Relaxed structures from a DFT study of these cases:
- tricarbonyl(trimethylenemethane)ruthenium adsorbed on a full inhibitor layer of acetic acid (bound by AcOH + OH* → C2H3O2* + H2O; 3.9 per nm²) on amorphous Ta2O5 with 4.7 OH per nm²
- the reaction Ru(tmm)(CO)3 → Ru(tmm)(CO)2* + CO (Ru(tmm)(CO)3 = tricarbonyl(trimethylenemethane)ruthenium) at a full inhibitor layer of acetic acid (bound by AcOH + OH* → C2H3O2* + H2O; 3.9 per nm²) on amorphous Ta2O5 with 4.7 OH per nm²
- the reaction [C2H3O2]* + Ru(tmm)(CO)3 → [C2H3O2]Ru(tmm)(CO)2* + CO (Ru(tmm)(CO)3 = tricarbonyl(trimethylenemethane)ruthenium) at a full inhibitor layer of acetic acid (bound by AcOH + OH* → C2H3O2* + H2O; 3.9 per nm²) on amorphous Ta2O5 with 4.7 OH per nm²
- tricarbonyl(trimethylenemethane)ruthenium adsorbed on a full inhibitor layer of acetic acid (bound by AcOH + OH* → C2H3O2* + H2O; 3.9 per nm²), less one molecule per cell, on amorphous Ta2O5 with 4.7 OH per nm²
- the reaction O-H* + Ru(tmm)(CO)3 → O-Ru(CO)3(tmm·H)* (Ru(tmm)(CO)3 = tricarbonyl(trimethylenemethane)ruthenium) at a full inhibitor layer of acetic acid (bound by AcOH + OH* → C2H3O2* + H2O; 3.9 per nm²), less one molecule per cell, on amorphous Ta2O5 with 4.7 OH per nm²
- the reaction [C2H3O2]* + Ru(tmm)(CO)3 → [C2H3O2]Ru(tmm)(CO)2* + CO (Ru(tmm)(CO)3 = tricarbonyl(trimethylenemethane)ruthenium) at a full inhibitor layer of acetic acid (bound by AcOH + OH* → C2H3O2* + H2O; 3.9 per nm²), less one molecule per cell, on amorphous Ta2O5 with 4.7 OH per nm²
- the reaction Ru(tmm)(CO)3 → Ru(tmm)(CO)2* + CO (Ru(tmm)(CO)3 = tricarbonyl(trimethylenemethane)ruthenium) at a full inhibitor layer of acetic acid (bound by AcOH + OH* → C2H3O2* + H2O; 3.9 per nm²), less one molecule per cell, on amorphous Ta2O5 with 4.7 OH per nm²

They can include metastable forms and reference structures, such as a clean host or a free molecule. Learned potentials proposed many of the starting structures, and made any amorphous part.

A slab (C15H26O73RuTa24), relaxed in r2SCAN+rVV10 with the first 49 atoms held:
139
Lattice="11.1278 0 0 -0.443 11.4116 0 0 0 27.5" pbc="T T F"
H 3.724 9.519 6
H 2.882 7.387 6.176
O 2.842 9.295 6.318
O 2.924 6.495 6.567
H 0.595 9.244 6.573
H 1.854 0.684 7.546
O 0.745 9.534 7.479
H 6.773 5.905 7.679
O 9.882 7.999 7.74
O 7.698 6.181 7.752
O 4.599 10.291 7.785
O 2.536 0.328 8.125
O 4.84 5.154 8.054
Ta 2.679 9.712 8.248
Ta 3.183 6.081 8.387
O 7.596 0.341 8.471
O 9.711 10.951 8.577
H 5.228 4.593 8.747
O 1.61 5.16 8.701
O 10.525 2.332 8.774
O 10.202 5.142 8.752
Ta 9.133 6.652 8.841
O 3.209 7.957 8.753
Ta 5.841 0.005 9.033
O 1.934 2.64 8.963
Ta 10.502 9.309 9.037
O 4.866 1.625 9.154
Ta 9.224 1.087 9.33
Ta 0.371 3.85 9.551
O 7.918 2.576 9.663
O 1.227 9.525 9.707
Ta 3.028 1.444 9.814
O 8.508 8.423 9.819
O 3.427 10.754 9.916
O -0.254 7.551 10.129
O 3.652 5.793 10.381
O 8.093 5.995 10.474
O 5.946 4.169 10.618
O 5.814 10.594 10.649
Ta 7.89 4.029 10.814
O 9.86 3.814 10.904
O 9.649 0.663 11.041
O 5.704 8.032 10.97
O 10.435 9.963 11.014
O 1.763 1.004 11.234
O 3.557 2.826 11.165
O 1.224 3.877 11.188
Ta 7.494 7.897 11.373
O 2.809 8.551 11.393
Ta 4.331 4.609 11.556
Ta 0.794 8.455 11.555
Ta 4.375 9.501 11.595
Ta 0.234 0.021 12.208
O -0.063 2.034 12.543
O 1.318 6.796 12.473
O 7.69 9.41 12.485
O 3.777 11.139 12.516
O 7.986 3.538 12.577
Ta 1.936 2.718 12.725
O 1.021 10.008 12.697
O 10.275 8.078 12.764
O 5.395 5.499 12.878
Ta 10.026 3.601 12.98
O 2.924 4.606 12.976
O 9.963 5.445 12.976
O 7.711 6.828 12.996
O 4.824 8.912 13.36
O 1.591 0.87 13.744
O 3.542 2.247 13.652
O 9.734 11.091 13.699
O 0.761 3.93 13.815
Ta 1.738 5.855 14.023
Ta 3.449 0.326 14.069
Ta 9.649 6.987 14.127
Ta 8.212 10.18 14.169
O 7.29 0.054 14.312
Ta 6.553 5.873 14.323
O 2.995 7.085 14.641
O 9.317 3.099 14.688
O 0.155 6.586 14.957
O 8.661 8.484 14.952
O 2.934 9.996 14.988
O 6.355 4.151 15.165
O 8.358 5.664 15.167
Ta 4.182 8.581 15.167
O 4.883 0.777 15.259
O 5.677 7.122 15.288
H -0.031 1.307 15.508
H 0.14 10.271 15.539
O 2.282 4.719 15.765
Ta 8.011 3.618 15.938
O 5.472 9.795 15.992
Ta 6.463 0.201 16.11
O 8.082 10.649 16.254
O 7.456 1.934 16.429
C 0.25 1.352 16.551
C 0.367 10.389 16.593
H 8.029 9.812 16.736
C 2.59 5.008 16.938
H 0.311 2.34 16.991
C 1.02 0.291 17.111
O 3.771 8.034 17.093
H 0.876 9.555 17.062
H 4.663 4.714 17.174
H 3.719 3.249 17.284
O 9.507 4.096 17.354
C 3.734 4.298 17.579
O 1.919 5.909 17.569
O 5.167 0.985 17.774
O 7.46 4.658 17.771
H 6.305 7.274 17.767
Ru 9.805 11.273 17.799
C 8.679 4.677 18.142
C 4.276 7.631 18.215
O 6.413 11.126 18.19
H 2.497 6.348 18.321
H 5.988 8.912 18.307
C 5.727 7.869 18.481
C 1.075 0.331 18.557
C 5.86 0.38 18.637
H 3.74 4.408 18.66
C 9.286 1.104 18.82
C 9.407 9.797 18.893
H 1.144 1.3 19.038
O 3.577 7.025 19.046
H 1.117 10.927 19.079
H 10.036 5.903 19.186
C 9.136 5.323 19.388
O 8.784 1.899 19.496
H 5.974 7.568 19.495
O 9.216 8.906 19.606
H 8.358 5.95 19.813
C 5.569 0.43 20.091
H 9.404 4.534 20.095
H 4.547 0.755 20.264
C 1.254 8.369 20.389
H 6.261 1.141 20.549
O 0.813 7.345 20.55
H 5.31 10.867 20.542

A slab (C14H26O72RuTa24), relaxed in r2SCAN+rVV10 with the first 49 atoms held:
137
Lattice="11.1278 0 0 -0.443 11.4116 0 0 0 27.5" pbc="T T F"
H 3.724 9.519 6
H 2.882 7.387 6.176
O 2.842 9.295 6.318
O 2.924 6.495 6.567
H 0.595 9.244 6.573
H 1.854 0.684 7.546
O 0.745 9.534 7.479
H 6.773 5.905 7.679
O 9.882 7.999 7.74
O 7.698 6.181 7.752
O 4.599 10.291 7.785
O 2.536 0.328 8.125
O 4.84 5.154 8.054
Ta 2.679 9.712 8.248
Ta 3.183 6.081 8.387
O 7.596 0.341 8.471
O 9.711 10.951 8.577
H 5.228 4.593 8.747
O 1.61 5.16 8.701
O 10.525 2.332 8.774
O 10.202 5.142 8.752
Ta 9.133 6.652 8.841
O 3.209 7.957 8.753
Ta 5.841 0.005 9.033
O 1.934 2.64 8.963
Ta 10.502 9.309 9.037
O 4.866 1.625 9.154
Ta 9.224 1.087 9.33
Ta 0.371 3.85 9.551
O 7.918 2.576 9.663
O 1.227 9.525 9.707
Ta 3.028 1.444 9.814
O 8.508 8.423 9.819
O 3.427 10.754 9.916
O -0.254 7.551 10.129
O 3.652 5.793 10.381
O 8.093 5.995 10.474
O 5.946 4.169 10.618
O 5.814 10.594 10.649
Ta 7.89 4.029 10.814
O 9.86 3.814 10.904
O 9.649 0.663 11.041
O 5.704 8.032 10.97
O 10.435 9.963 11.014
O 1.763 1.004 11.234
O 3.557 2.826 11.165
O 1.224 3.877 11.188
Ta 7.494 7.897 11.373
O 2.809 8.551 11.393
Ta 4.331 4.609 11.556
Ta 0.794 8.454 11.555
Ta 4.375 9.5 11.596
Ta 0.231 0.021 12.208
O -0.063 2.034 12.542
O 1.315 6.794 12.469
O 7.688 9.411 12.484
O 3.777 11.14 12.514
O 7.987 3.536 12.577
Ta 1.936 2.718 12.723
O 1.019 10.009 12.699
O 10.273 8.078 12.761
O 5.394 5.495 12.882
Ta 10.027 3.6 12.98
O 2.924 4.605 12.977
O 9.961 5.444 12.975
O 7.708 6.827 12.997
O 4.827 8.914 13.36
O 3.543 2.244 13.65
O 1.589 0.871 13.745
O 9.729 11.093 13.698
O 0.762 3.929 13.816
Ta 1.737 5.854 14.02
Ta 3.445 0.324 14.066
Ta 9.647 6.987 14.125
Ta 8.208 10.179 14.169
O 7.282 0.05 14.315
Ta 6.551 5.873 14.327
O 2.996 7.084 14.631
O 9.32 3.096 14.687
O 8.658 8.483 14.949
O 0.154 6.589 14.953
O 2.931 9.993 14.982
O 6.356 4.151 15.17
O 8.358 5.663 15.168
Ta 4.178 8.58 15.167
O 4.872 0.772 15.268
O 5.673 7.121 15.294
H -0.018 1.277 15.523
H 0.114 10.226 15.51
O 2.273 4.741 15.777
Ta 8.014 3.615 15.938
O 5.462 9.794 16.002
Ta 6.456 0.201 16.111
O 8.072 10.639 16.255
O 7.465 1.928 16.423
C 0.268 1.296 16.566
C 0.348 10.323 16.565
H 8.015 9.799 16.73
C 2.565 5.056 16.949
H 0.348 2.275 17.023
H 0.849 9.475 17.017
C 1.025 0.212 17.102
O 3.737 8.041 17.083
H 4.646 4.845 17.202
H 3.76 3.344 17.311
O 9.521 4.083 17.348
C 3.732 4.394 17.601
O 1.862 5.942 17.564
O 5.183 1.029 17.78
O 7.477 4.646 17.779
H 6.237 7.303 17.812
Ru 9.809 11.216 17.797
C 8.698 4.661 18.143
C 4.201 7.67 18.233
O 6.407 11.138 18.191
H 2.415 6.408 18.32
H 5.921 8.934 18.367
C 1.09 0.226 18.548
C 5.651 7.89 18.525
C 5.879 0.428 18.642
H 3.726 4.509 18.682
C 9.317 1.05 18.838
C 9.429 9.725 18.88
H 1.18 1.184 19.048
H 1.122 10.802 19.05
O 3.467 7.108 19.063
H 10.048 5.901 19.18
C 9.163 5.3 19.39
O 8.834 1.85 19.523
H 5.88 7.578 19.54
O 9.274 8.827 19.59
H 8.381 5.909 19.833
C 5.628 0.527 20.101
H 9.456 4.507 20.082
H 4.63 0.912 20.293
H 6.37 1.211 20.52
H 5.331 10.968 20.574

A slab (C8H20O70Ta24), relaxed in r2SCAN+rVV10 with the first 49 atoms held:
122
Lattice="11.1278 0 0 -0.443 11.4116 0 0 0 27.5" pbc="T T F"
H 3.724 9.519 6
H 2.882 7.387 6.176
O 2.842 9.295 6.318
O 2.924 6.495 6.567
H 0.595 9.244 6.573
H 1.854 0.684 7.546
O 0.745 9.534 7.479
H 6.773 5.905 7.679
O 9.882 7.999 7.74
O 7.698 6.181 7.752
O 4.599 10.291 7.785
O 2.536 0.328 8.125
O 4.84 5.154 8.054
Ta 2.679 9.712 8.248
Ta 3.183 6.081 8.387
O 7.596 0.341 8.471
O 9.711 10.951 8.577
H 5.228 4.593 8.747
O 1.61 5.16 8.701
O 10.525 2.332 8.774
O 10.202 5.142 8.752
Ta 9.133 6.652 8.841
O 3.209 7.957 8.753
Ta 5.841 0.005 9.033
O 1.934 2.64 8.963
Ta 10.502 9.309 9.037
O 4.866 1.625 9.154
Ta 9.224 1.087 9.33
Ta 0.371 3.85 9.551
O 7.918 2.576 9.663
O 1.227 9.525 9.707
Ta 3.028 1.444 9.814
O 8.508 8.423 9.819
O 3.427 10.754 9.916
O -0.254 7.551 10.129
O 3.652 5.793 10.381
O 8.093 5.995 10.474
O 5.946 4.169 10.618
O 5.814 10.594 10.649
Ta 7.89 4.029 10.814
O 9.86 3.814 10.904
O 9.649 0.663 11.041
O 5.704 8.032 10.97
O 10.435 9.963 11.014
O 1.763 1.004 11.234
O 3.557 2.826 11.165
O 1.224 3.877 11.188
Ta 7.494 7.897 11.373
O 2.809 8.551 11.393
Ta 4.331 4.616 11.559
Ta 0.786 8.412 11.574
Ta 4.361 9.524 11.559
Ta -0.211 11.405 12.214
O -0.044 2.016 12.541
O 1.298 6.786 12.494
O 7.707 9.392 12.485
O 3.78 11.14 12.542
O 7.981 3.5 12.563
Ta 1.942 2.721 12.715
O 10.237 8.057 12.737
O 1.011 9.988 12.702
O 5.365 5.539 12.881
Ta 10.022 3.565 12.976
O 2.917 4.594 12.971
O 9.943 5.41 12.983
O 7.684 6.818 12.998
O 4.858 8.95 13.336
O 3.575 2.251 13.648
O 9.724 11.075 13.696
O 1.609 0.868 13.782
O 0.757 3.91 13.813
Ta 3.446 0.358 14.092
Ta 1.746 5.817 14.086
Ta 9.642 6.961 14.107
Ta 8.222 10.141 14.198
O 6.688 11.315 14.192
Ta 6.508 5.914 14.337
O 2.999 7.15 14.534
O 9.29 3.059 14.669
O 0.137 6.596 14.948
O 8.662 8.458 14.947
O 2.897 10.011 14.971
O 6.301 4.191 15.144
Ta 4.148 8.593 15.054
O 8.329 5.644 15.154
O 5.622 7.143 15.334
O 4.768 0.776 15.487
O 2.254 4.941 15.783
Ta 7.974 3.638 15.885
Ta 6.487 0.178 15.98
O 5.404 9.73 16.078
O 8.021 10.762 16.123
O 7.31 1.968 16.308
H 3.981 3.346 16.735
H 8.186 10.351 17.013
C 2.454 4.826 17.079
O 3.489 8.014 17.052
O 9.57 3.954 17.254
H 4.565 4.896 17.295
C 3.761 4.164 17.422
H 5.514 8.988 17.451
O 7.588 4.659 17.752
O 1.666 5.233 17.911
O 6.552 0.04 17.998
C 8.835 4.647 18.034
C 4.054 8.044 18.163
O 5.241 8.542 18.329
H 3.755 3.821 18.455
O 7.853 10.207 18.644
H 10.431 5.699 18.902
C 6.872 10.895 18.907
H 2.746 6.681 19.125
C 9.418 5.397 19.166
H 8.789 6.243 19.429
C 3.376 7.534 19.378
H 2.723 8.33 19.743
H 9.484 4.725 20.026
H 4.099 7.298 20.152
C 6.451 11.18 20.317
H 5.379 11.026 20.426
H 7.093 0.818 20.536
H 7.004 10.553 21.01

A slab (C15H26O73RuTa24), relaxed in r2SCAN+rVV10 with the first 49 atoms held:
139
Lattice="11.1278 0 0 -0.443 11.4116 0 0 0 27.5" pbc="T T F"
H 3.724 9.519 6
H 2.882 7.387 6.176
O 2.842 9.295 6.318
O 2.924 6.495 6.567
H 0.595 9.244 6.573
H 1.854 0.684 7.546
O 0.745 9.534 7.479
H 6.773 5.905 7.679
O 9.882 7.999 7.74
O 7.698 6.181 7.752
O 4.599 10.291 7.785
O 2.536 0.328 8.125
O 4.84 5.154 8.054
Ta 2.679 9.712 8.248
Ta 3.183 6.081 8.387
O 7.596 0.341 8.471
O 9.711 10.951 8.577
H 5.228 4.593 8.747
O 1.61 5.16 8.701
O 10.525 2.332 8.774
O 10.202 5.142 8.752
Ta 9.133 6.652 8.841
O 3.209 7.957 8.753
Ta 5.841 0.005 9.033
O 1.934 2.64 8.963
Ta 10.502 9.309 9.037
O 4.866 1.625 9.154
Ta 9.224 1.087 9.33
Ta 0.371 3.85 9.551
O 7.918 2.576 9.663
O 1.227 9.525 9.707
Ta 3.028 1.444 9.814
O 8.508 8.423 9.819
O 3.427 10.754 9.916
O -0.254 7.551 10.129
O 3.652 5.793 10.381
O 8.093 5.995 10.474
O 5.946 4.169 10.618
O 5.814 10.594 10.649
Ta 7.89 4.029 10.814
O 9.86 3.814 10.904
O 9.649 0.663 11.041
O 5.704 8.032 10.97
O 10.435 9.963 11.014
O 1.763 1.004 11.234
O 3.557 2.826 11.165
O 1.224 3.877 11.188
Ta 7.494 7.897 11.373
O 2.809 8.551 11.393
Ta 4.332 4.618 11.561
Ta 0.788 8.413 11.572
Ta 4.36 9.528 11.573
Ta -0.203 11.408 12.206
O 7.713 9.421 12.434
O -0.046 2.022 12.542
O 1.296 6.789 12.495
O 7.98 3.496 12.563
O 3.769 11.144 12.554
Ta 1.938 2.728 12.719
O 10.232 8.058 12.734
O 1.005 9.985 12.708
O 5.367 5.537 12.89
Ta 10.02 3.567 12.98
O 2.915 4.604 12.969
O 9.928 5.415 12.988
O 7.679 6.834 13.008
O 4.856 8.958 13.355
O 3.57 2.263 13.655
O 9.718 11.094 13.678
O 1.607 0.873 13.775
O 0.754 3.921 13.812
Ta 3.441 0.37 14.107
Ta 1.756 5.828 14.092
Ta 9.645 6.964 14.104
Ta 8.213 10.151 14.147
O 6.612 11.258 14.16
Ta 6.501 5.929 14.35
O 3.005 7.168 14.532
O 9.288 3.071 14.675
O 0.139 6.605 14.948
O 8.651 8.486 14.912
O 2.902 10.021 14.975
Ta 4.149 8.603 15.082
O 6.29 4.221 15.178
O 8.324 5.658 15.172
O 5.631 7.171 15.347
O 4.772 0.797 15.494
O 2.27 4.95 15.777
Ta 7.974 3.652 15.897
Ta 6.491 0.168 15.954
O 8.049 10.851 16.02
O 5.367 9.767 16.153
H 10.706 1.214 16.33
O 7.298 1.976 16.283
H 10.581 10.139 16.291
H 3.798 3.108 16.692
H 8.417 10.778 16.944
O 3.416 8.031 17.045
C 0.365 1.266 17.077
C 2.409 4.707 17.066
C 0.21 10.261 17.059
C 1.217 0.143 17.263
H 0.72 2.259 17.325
O 9.586 3.876 17.259
H 4.52 4.595 17.262
H 0.816 9.384 17.257
C 3.658 3.934 17.391
H 5.289 9.196 17.664
O 7.614 4.551 17.823
O 9.109 7.626 17.829
O 1.611 5.089 17.899
C 8.093 8.111 17.881
O 6.75 0.053 18.015
C 8.852 4.439 18.138
C 3.805 8.187 18.222
C 2.043 0.227 18.447
H 3.626 3.58 18.419
O 4.899 8.82 18.518
O 8.459 11.145 18.454
H 2.441 1.195 18.729
H 2.234 10.793 18.692
C 7.752 0.055 18.825
Ru 10.639 11.377 18.897
H 2.599 6.689 19.106
H 10.374 5.385 19.223
C 9.415 4.904 19.419
C 3.01 7.667 19.358
H 2.155 8.334 19.505
H 8.726 5.564 19.937
H 9.626 4.028 20.039
C -0.297 9.941 20.092
C 7.465 0.416 20.242
C 10.977 1.322 20.19
H 6.853 1.316 20.284
H 3.598 7.647 20.271
H 6.437 11.018 20.685
H 8.387 0.543 20.803
O -0.056 9.047 20.782
O 11.017 2.165 20.98

A slab (C14H26O72RuTa24), relaxed in r2SCAN+rVV10 with the first 49 atoms held:
137
Lattice="11.1278 0 0 -0.443 11.4116 0 0 0 27.5" pbc="T T F"
H 3.724 9.519 6
H 2.882 7.387 6.176
O 2.842 9.295 6.318
O 2.924 6.495 6.567
H 0.595 9.244 6.573
H 1.854 0.684 7.546
O 0.745 9.534 7.479
H 6.773 5.905 7.679
O 9.882 7.999 7.74
O 7.698 6.181 7.752
O 4.599 10.291 7.785
O 2.536 0.328 8.125
O 4.84 5.154 8.054
Ta 2.679 9.712 8.248
Ta 3.183 6.081 8.387
O 7.596 0.341 8.471
O 9.711 10.951 8.577
H 5.228 4.593 8.747
O 1.61 5.16 8.701
O 10.525 2.332 8.774
O 10.202 5.142 8.752
Ta 9.133 6.652 8.841
O 3.209 7.957 8.753
Ta 5.841 0.005 9.033
O 1.934 2.64 8.963
Ta 10.502 9.309 9.037
O 4.866 1.625 9.154
Ta 9.224 1.087 9.33
Ta 0.371 3.85 9.551
O 7.918 2.576 9.663
O 1.227 9.525 9.707
Ta 3.028 1.444 9.814
O 8.508 8.423 9.819
O 3.427 10.754 9.916
O -0.254 7.551 10.129
O 3.652 5.793 10.381
O 8.093 5.995 10.474
O 5.946 4.169 10.618
O 5.814 10.594 10.649
Ta 7.89 4.029 10.814
O 9.86 3.814 10.904
O 9.649 0.663 11.041
O 5.704 8.032 10.97
O 10.435 9.963 11.014
O 1.763 1.004 11.234
O 3.557 2.826 11.165
O 1.224 3.877 11.188
Ta 7.494 7.897 11.373
O 2.809 8.551 11.393
Ta 4.332 4.618 11.561
Ta 0.787 8.411 11.574
Ta 4.359 9.528 11.571
Ta -0.202 11.407 12.207
O 7.71 9.415 12.444
O -0.046 2.02 12.545
O 1.296 6.789 12.499
O 7.981 3.495 12.563
O 3.773 11.146 12.554
Ta 1.94 2.727 12.719
O 10.23 8.059 12.735
O 1.006 9.984 12.707
O 5.366 5.541 12.887
Ta 10.02 3.566 12.98
O 2.915 4.604 12.969
O 9.931 5.414 12.986
O 7.678 6.834 13.006
O 4.856 8.958 13.354
O 3.573 2.268 13.658
O 9.723 11.089 13.685
O 1.614 0.872 13.771
O 0.755 3.919 13.813
Ta 3.449 0.374 14.107
Ta 1.753 5.823 14.093
Ta 9.645 6.962 14.107
Ta 8.222 10.142 14.154
O 6.641 11.275 14.172
Ta 6.502 5.93 14.345
O 2.997 7.17 14.539
O 9.289 3.074 14.675
O 8.662 8.478 14.928
O 0.138 6.6 14.951
O 2.906 10.027 14.976
Ta 4.146 8.602 15.079
O 6.301 4.206 15.152
O 8.321 5.663 15.164
O 5.623 7.163 15.347
O 4.784 0.798 15.492
O 2.274 4.944 15.775
Ta 7.971 3.652 15.896
Ta 6.499 0.168 15.963
O 8.044 10.814 16.044
O 5.375 9.763 16.145
H 10.493 1.119 16.156
O 7.322 1.971 16.303
H 10.595 10.086 16.376
H 3.994 3.273 16.661
C 0.154 1.321 16.873
H 0.429 2.361 17.001
H 8.395 10.654 16.956
C 1.114 0.307 17.145
C 2.478 4.747 17.065
O 3.423 8.05 17.053
C 0.229 10.363 17.097
O 9.598 4.024 17.221
H 4.592 4.821 17.217
C 3.795 4.085 17.363
H 0.926 9.575 17.36
H 5.329 9.171 17.617
O 7.594 4.592 17.79
O 1.682 5.085 17.916
O 6.741 0.056 18.014
C 8.851 4.636 18.052
C 3.853 8.182 18.218
C 1.956 0.599 18.283
H 2.263 1.626 18.444
H 3.819 3.734 18.392
O 4.979 8.771 18.482
O 8.429 11.09 18.505
H 2.229 11.259 18.6
C 7.762 0.168 18.8
Ru 11.039 0.195 18.829
H 10.485 5.433 19.119
H 2.587 6.744 19.119
C 9.404 5.365 19.21
H 8.941 6.35 19.268
C 3.07 7.688 19.374
H 2.275 8.414 19.573
H 7.552 1.982 19.844
C 10.791 1.692 19.934
C 7.542 0.912 20.073
H 9.149 4.823 20.123
C -0.162 10.355 20.182
H 3.692 7.608 20.261
H 6.559 0.676 20.475
O 10.715 2.639 20.59
H 8.329 0.697 20.791
O 0.194 9.589 20.968
